Relaxed surfaces of Zr3NiAs2 (Pnma)

Miller indices refer to the conventional cell with roughly a = 10.9 Å, b = 3.8 Å, c = 10.6 Å. A slab's termination, or an adsorbate's site, needn't be the most stable one. Unless it was free, the lattice is the bulk crystal's, which may come from another functional.

A (013) slab (32 As, 16 Ni and 48 Zr atoms), relaxed in r2SCAN:
96
Lattice="10.7964 0 0 0 15.499 0 0 0 23.9833" pbc="T T F"
As 5.549 3.492 7.534
As 10.646 11.241 7.534
As 8.807 6.207 7.577
As 7.388 13.956 7.577
Ni 1.301 0.691 7.932
Zr 6.076 0.819 7.946
Ni 4.097 8.44 7.932
Zr 10.119 8.569 7.946
Zr 8.296 3.439 8.068
Zr 7.899 11.188 8.068
Zr 4.001 5.834 8.158
Zr 1.397 13.584 8.158
Zr 9.471 0.319 8.288
As 0.204 2.734 8.275
Ni 6.675 5.411 8.339
As 1.88 7.744 8.348
Zr 6.724 8.069 8.288
As 5.195 10.484 8.275
Ni 9.52 13.16 8.339
As 3.519 15.493 8.348
Zr 0.46 5.428 8.546
Zr 4.938 13.178 8.546
Zr 3.166 2.742 8.579
Zr 2.232 10.491 8.579
As 7.468 1.276 10.107
As 8.726 9.025 10.107
Ni 1.375 3.542 10.264
As 5.637 6.228 10.273
Ni 4.024 11.292 10.264
As 10.558 13.977 10.273
Zr 1.349 0.75 10.442
Zr 5.906 3.511 10.402
Zr 8.464 6.058 10.404
Zr 4.049 8.499 10.442
Zr 10.289 11.26 10.402
Zr 7.731 13.807 10.404
Zr 4.839 0.364 10.943
Ni 9.465 0.381 10.901
Zr 9.543 3.094 10.855
Zr 0.56 8.113 10.943
Ni 6.73 8.13 10.901
Zr 6.651 10.843 10.855
Zr 3.138 5.436 11.122
Zr 2.261 13.185 11.122
As 0.237 5.389 11.228
As 5.162 13.139 11.228
As 3.305 2.607 11.369
As 2.093 10.356 11.369
As 7.491 3.99 12.614
As 8.704 11.739 12.614
As 10.56 1.208 12.756
As 5.635 8.957 12.756
Zr 7.659 1.161 12.861
Zr 8.536 8.911 12.861
Zr 5.958 6.233 13.04
Zr 10.237 13.983 13.04
Zr 1.253 3.503 13.128
Ni 1.332 6.216 13.083
Zr 4.145 11.253 13.128
Ni 4.067 13.966 13.083
Zr 9.447 5.847 13.541
Zr 6.747 13.596 13.541
Zr 2.333 0.539 13.579
Zr 4.891 3.086 13.581
Zr 3.065 8.288 13.579
Zr 0.507 10.836 13.581
As 5.16 0.369 13.711
Ni 9.422 3.055 13.72
As 0.238 8.119 13.711
Ni 6.773 10.804 13.72
As 3.328 5.321 13.876
As 2.07 13.071 13.876
Zr 10.337 1.169 15.437
Zr 7.63 3.855 15.404
Zr 5.858 8.918 15.437
Zr 8.564 11.604 15.404
Ni 4.122 1.186 15.644
As 7.278 6.603 15.635
Ni 1.276 8.935 15.644
As 8.917 14.352 15.635
As 10.593 3.863 15.708
Zr 1.326 6.277 15.695
As 5.602 11.612 15.708
Zr 4.073 14.027 15.695
Zr 6.795 0.763 15.826
Zr 9.399 8.512 15.826
Zr 2.501 3.158 15.915
Zr 2.898 10.908 15.915
Zr 4.721 5.778 16.037
Zr 0.678 13.527 16.037
Ni 9.495 5.906 16.051
Ni 6.7 13.656 16.051
As 1.989 0.39 16.407
As 5.247 3.105 16.449
As 3.409 8.14 16.407
As 0.151 10.854 16.449

A (201) slab (24 As, 12 Ni and 36 Zr atoms), relaxed in r2SCAN:
72
Lattice="3.7775 0 0 0 23.7432 0 0 0 28.3052" pbc="T T F"
As 0.944 3.105 7.736
Zr 0.944 17.764 7.947
As 2.833 23 7.883
Zr 0.944 5.695 8.018
Zr 0.944 14.368 7.986
Zr 2.833 20.217 7.954
Zr 0.944 10.273 8.43
As 2.833 12.318 8.44
Ni 2.833 16.042 8.584
Ni 0.944 21.933 8.702
As 2.833 8.416 8.783
Zr 0.944 0.829 9.257
Zr 2.833 3.577 9.653
Ni 2.833 6.331 9.681
Ni 0.944 12.48 9.842
As 0.944 19.832 9.959
As 0.944 16.113 10.13
Zr 2.833 21.85 10.646
As 0.944 5.295 10.701
Zr 0.944 8.109 10.849
Zr 2.833 14.2 10.755
Zr 2.833 18 10.767
Zr 2.833 10.822 11.077
As 2.833 1.278 11.199
As 0.944 12.662 12.266
Zr 0.944 3.197 12.488
Zr 2.833 5.825 12.596
Zr 0.944 23.542 12.696
As 2.833 8.675 12.812
Zr 0.944 15.772 12.839
Zr 0.944 19.721 12.834
As 2.833 21.657 13.429
Ni 2.833 1.555 13.528
Ni 0.944 7.543 13.551
As 2.833 17.878 13.631
Zr 0.944 10.32 14.027
Zr 2.833 13.022 14.278
As 0.944 5.464 14.674
Ni 2.833 15.799 14.754
Ni 0.944 21.787 14.777
As 0.944 1.685 14.876
Zr 2.833 3.621 15.471
Zr 2.833 7.569 15.466
As 0.944 14.666 15.493
Zr 2.833 23.543 15.609
Zr 0.944 17.517 15.71
Zr 2.833 20.144 15.818
As 2.833 10.68 16.04
As 0.944 22.064 17.106
Zr 0.944 12.52 17.228
Zr 0.944 5.341 17.539
Zr 2.833 15.233 17.456
Zr 0.944 9.142 17.551
As 2.833 18.047 17.604
Zr 0.944 1.491 17.659
As 2.833 7.228 18.175
As 2.833 3.509 18.347
Ni 2.833 10.862 18.463
Ni 0.944 17.011 18.624
Zr 0.944 19.765 18.653
Zr 2.833 22.512 19.048
As 0.944 14.925 19.522
Ni 2.833 1.409 19.604
Ni 0.944 7.299 19.722
As 0.944 11.024 19.866
Zr 2.833 13.068 19.875
Zr 2.833 8.973 20.319
Zr 2.833 17.646 20.287
As 0.944 0.341 20.422
Zr 0.944 3.125 20.351
Zr 2.833 5.577 20.358
As 2.833 20.237 20.569

A (001) slab (8 As, 4 Ni and 12 Zr atoms), relaxed in r2SCAN:
24
Lattice="3.7775 0 0 0 10.7964 0 0 0 24.7687" pbc="T T F"
As 2.833 10.414 7.54
Zr 2.833 7.487 7.86
Ni 0.944 9.366 8.382
Zr 0.944 5.059 8.688
Zr 0.944 1.198 8.955
As 2.833 3.419 9.776
As 0.944 7.522 9.911
Zr 2.833 9.539 10.338
Ni 2.833 1.409 10.868
Zr 2.833 5.958 11.134
As 0.944 0.29 11.631
Zr 0.944 3.113 11.978
Zr 0.944 8.511 12.791
As 0.944 5.688 13.138
Zr 2.833 0.56 13.634
Ni 2.833 6.808 13.901
Zr 2.833 4.141 14.431
As 0.944 2.124 14.857
As 2.833 8.818 14.992
Zr 0.944 6.597 15.814
Zr 0.944 10.457 16.081
Ni 0.944 3.968 16.387
Zr 2.833 2.089 16.908
As 2.833 5.016 17.229

A (101) slab (16 As, 8 Ni and 24 Zr atoms), relaxed in r2SCAN:
48
Lattice="3.7775 0 0 0 15.1115 0 0 0 30.0526" pbc="T T F"
Zr 0.944 3.716 7.507
Zr 2.833 1.136 8.172
As 2.833 5.823 8.963
As 2.833 13.66 8.986
Zr 0.944 7.695 9.12
Ni 2.833 3.558 9.222
As 0.944 2.23 9.778
As 2.833 9.598 9.782
Zr 0.944 11.671 9.848
Zr 0.944 14.875 10.824
Zr 0.944 4.879 10.852
Ni 0.944 9.297 11.178
Ni 2.833 12.982 11.229
Zr 2.833 2.19 11.751
Zr 2.833 7.353 11.806
As 0.944 12.666 12.522
Zr 2.833 10.625 12.571
As 2.833 4.807 12.869
Ni 0.944 3.508 13.25
As 0.944 8.721 13.524
As 0.944 1.176 13.621
Zr 2.833 14.293 13.755
Zr 0.944 5.998 14.504
Zr 2.833 2.919 15.032
Zr 0.944 11.562 15.02
Zr 2.833 8.482 15.548
Zr 0.944 0.187 16.298
As 2.833 13.304 16.432
As 2.833 5.76 16.529
Ni 2.833 10.973 16.802
As 0.944 9.673 17.184
As 2.833 1.814 17.53
Zr 0.944 3.855 17.482
Zr 0.944 7.128 18.247
Zr 0.944 12.29 18.302
Ni 0.944 1.499 18.823
Ni 2.833 5.183 18.875
Zr 2.833 9.601 19.2
Zr 2.833 14.717 19.228
Zr 2.833 2.81 20.205
As 0.944 4.883 20.27
As 2.833 12.25 20.274
Ni 0.944 10.923 20.83
Zr 2.833 6.785 20.933
As 0.944 0.82 21.067
As 0.944 8.658 21.09
Zr 0.944 13.344 21.88
Zr 2.833 10.765 22.545
